Relaxed point defects in Mg2Sn2As3P (C2)

Each is one defect in a periodic cell, named by the atoms that it adds and removes. Nearby atoms may have rearranged, and its site needn't be the most stable one. Unless it was free, the lattice is the bulk crystal's, which may come from another functional.

One Mg vacancy (As24Mg15P8Sn16, net moment 1.6 μB), relaxed in r2SCAN+rVV10:
63
Lattice="0 -12.0876 0 -10.4778 6.0438 -5.3481 15.8943 -12.0876 -5.3699" pbc="T T T"
As 5.426 -16.567 -10.707
As 5.418 -10.51 -10.7
Mg 3.454 -12.082 -9.976
Mg 3.488 -6.048 -9.902
As 8.032 -13.56 -9.379
Sn -0.536 -12.031 -8.676
Sn 5.999 -8.94 -8.674
Sn 6.045 -15.092 -8.623
P 10.649 -16.615 -8.035
P 4.068 -13.612 -8.045
P 10.656 -10.581 -8.03
P 4.135 -7.442 -7.874
Sn 8.622 -18.019 -7.358
Sn 8.669 -12.017 -7.379
Sn 2.157 -8.939 -7.393
Sn 2.155 -15.107 -7.335
As 13.27 -19.591 -6.693
As 6.411 -16.777 -6.66
As 0.117 -13.581 -6.664
As 13.284 -13.537 -6.662
As 6.658 -10.502 -6.683
As 0.083 -7.491 -6.696
As -6.484 1.558 -6.648
Mg 11.265 -15.096 -6.091
Mg 4.656 -12.08 -6.096
Mg -1.914 -9.062 -6.109
Mg 11.259 -9.056 -6.088
Mg -1.91 -3.028 -6.104
As 9.28 -19.584 -5.36
As 9.256 -13.572 -5.368
As 2.698 -10.495 -5.36
As -3.876 -7.491 -5.365
As 2.929 -4.613 -5.37
As -3.879 -1.465 -5.361
Mg 7.274 -15.204 -4.7
Mg 7.204 -8.938 -4.651
Mg 0.756 -12.084 -4.625
Mg -5.841 -9.05 -4.6
Mg 0.819 -6.055 -4.642
Mg -5.849 -3.018 -4.615
As 5.165 -7.233 -4.279
As 11.943 -16.554 -4.036
As 5.338 -13.564 -4.045
As -1.256 -10.521 -4.038
As 11.931 -10.53 -4.042
As -7.842 -7.49 -4.014
As -1.218 -4.482 -4.044
Sn 9.885 -12.005 -3.359
Sn 3.38 -8.93 -3.376
Sn 3.336 -15.084 -3.34
Sn -3.26 -5.969 -3.333
Sn -3.264 0.066 -3.324
P 7.949 -16.637 -2.694
P 7.906 -10.527 -2.737
P 1.363 -7.55 -2.672
P 1.368 -1.522 -2.687
Sn 5.965 -6.019 -2.089
Sn 5.974 -12.007 -2.046
Sn -0.599 -9.001 -2.014
Sn -0.604 -2.954 -2.016
As 3.974 -10.493 -1.355
Mg 1.985 -12.077 -0.74
Mg 1.971 -6.035 -0.719

One interstitial H atom (As18HMg12P6Sn12, charge +1), loosely relaxed in r2SCAN+rVV10:
49
Lattice="-3.8848 9.0657 -5.3536 3.8848 9.0657 5.3536 5.4165 0 -10.718" pbc="T T T"
As 2.847 4.622 -11.974
As 2.818 10.612 -12.043
Mg 0.795 9.072 -11.494
Mg 3.508 6.174 -9.953
Mg 3.462 12.125 -10.022
As 1.463 7.643 -9.425
Sn 6.169 2.976 -8.782
Sn 6.064 9.212 -8.749
Sn 6.054 15.195 -8.667
P 4.061 4.335 -8.138
P 4.08 10.621 -8.079
P 4.071 16.631 -8.069
Sn 1.976 2.963 -7.421
Sn 2.087 9.21 -7.441
Sn 2.099 15.2 -7.429
H 4.462 4.493 -6.801
As 6.745 7.678 -6.757
As 0.086 4.598 -6.743
As 0.076 10.686 -6.735
Mg -1.873 9.06 -6.15
Mg 4.701 12.132 -6.145
Mg 4.726 6.378 -5.937
As 2.713 1.544 -5.379
As 2.598 7.661 -5.405
As 2.72 13.656 -5.423
Mg 0.7 6.035 -4.659
Mg 0.766 12.106 -4.664
Mg 7.366 9.076 -4.647
As 5.33 4.62 -4.118
As -1.261 7.623 -4.06
As 5.306 10.584 -4.134
Sn 3.306 3.134 -3.396
Sn 3.282 9.14 -3.367
Sn 3.336 15.189 -3.408
P 1.363 4.579 -2.711
P 1.347 10.608 -2.707
P 1.374 16.616 -2.72
Sn -0.585 3.128 -2.044
Sn -0.584 9.128 -2.046
Sn -0.574 15.172 -2.021
As 3.978 7.628 -1.363
Mg 2.006 6.056 -0.765
Mg 1.969 12.119 -0.776
As 0.028 1.528 -0.077
As 0.071 7.632 -0.014
As 0.028 13.664 0.018
Mg 4.617 9.07 0.714
As 2.663 4.605 1.298
As 2.663 10.692 1.282

One interstitial H atom (As36HMg24P12Sn24, charge -1), relaxed in r2SCAN+rVV10:
97
Lattice="-1.1765 9.0657 -10.7126 13.1861 -6.0438 -0.0109 -7.7696 -6.0438 -10.7071" pbc="T T T"
Mg 2.392 -2.767 -20.339
As 0.181 -1.412 -20.146
As -6.329 1.56 -20.088
H 2.973 -1.701 -18.786
P -3.721 -1.515 -18.73
Sn 0.905 0.043 -18.1
Sn -5.641 3.089 -18.076
As -1.102 1.586 -17.384
As 5.617 -1.429 -17.311
Mg 3.405 -2.77 -17.183
Mg -3.086 0.016 -16.799
As 1.484 -1.443 -16.03
As -5.049 1.56 -16.048
Mg -0.447 -3.027 -15.329
Mg 6.209 0.044 -15.276
Mg -7.093 0.09 -15.348
Mg -0.458 3.045 -15.325
As 4.09 -4.327 -14.934
As -2.434 -1.458 -14.752
As 4.156 1.562 -14.755
As -2.441 4.623 -14.71
Sn 2.191 -5.918 -14.092
Sn -4.465 -2.924 -14.045
Sn 2.124 0.083 -14.036
Sn -4.448 3.105 -14.028
P 0.186 -4.529 -13.397
P -6.418 -1.438 -13.428
P 0.159 1.532 -13.381
P 6.789 -1.486 -13.346
Sn 4.827 -8.954 -12.775
Sn 4.785 -2.952 -12.813
Sn -1.794 -5.954 -12.744
Sn -1.804 0.073 -12.732
Sn 4.802 3.09 -12.738
Sn -1.836 6.162 -12.677
As 2.797 -7.47 -12.072
As -3.804 -4.454 -12.029
As 2.787 -1.453 -12.035
As -3.819 1.561 -12.018
As 2.793 4.592 -12.023
As 9.446 1.707 -11.857
Mg 0.774 -9.014 -11.491
Mg -5.773 -6.05 -11.453
Mg 0.79 -3.012 -11.456
Mg 7.382 -6.057 -11.425
Mg 7.454 0.064 -11.435
Mg 0.804 3.02 -11.444
As 5.469 -10.505 -10.81
As 5.391 -4.491 -10.773
As -1.19 -7.482 -10.717
As -1.184 -1.467 -10.712
As 5.411 1.543 -10.724
As -1.163 4.556 -10.729
Mg 3.458 -6.056 -9.986
Mg -3.182 -2.986 -9.96
Mg 3.452 -0.009 -9.98
Mg -3.14 3.022 -9.973
Mg 3.454 6.056 -9.966
As 7.978 -7.529 -9.366
As 1.465 -4.481 -9.407
As 8.023 -1.488 -9.419
As 1.456 1.554 -9.389
Sn -0.555 -5.963 -8.685
Sn 6.01 -2.982 -8.729
Sn -0.568 0.065 -8.687
Sn 6.012 3.086 -8.705
Sn -0.549 6.049 -8.687
Sn 5.951 -9.109 -8.65
P 4.041 -7.567 -8.038
P -2.519 -4.515 -8.042
P 4.063 -1.516 -8.034
P 10.643 1.35 -8.044
P -2.538 1.508 -8.032
Sn 8.676 -5.994 -7.39
Sn 2.087 -2.955 -7.384
Sn 8.664 -0.011 -7.378
Sn 2.09 3.074 -7.364
As 6.662 -4.481 -6.692
As 0.074 -1.459 -6.665
As 6.686 1.559 -6.691
As 0.088 4.566 -6.648
Mg 4.673 -6.053 -6.108
Mg -1.931 -3.018 -6.075
Mg 11.257 -3.026 -6.1
Mg 4.689 0 -6.095
As 2.707 -4.493 -5.361
As 9.33 -7.472 -5.322
As 9.289 -1.49 -5.328
As 2.719 1.547 -5.344
Mg 7.323 -3.038 -4.626
Mg 0.741 0.005 -4.606
As 11.933 -4.471 -4.047
As 5.335 -1.465 -4.039
Sn 9.949 -5.975 -3.263
Sn 3.314 -2.958 -3.334
P 7.945 -4.534 -2.685
P 1.347 -1.518 -2.671
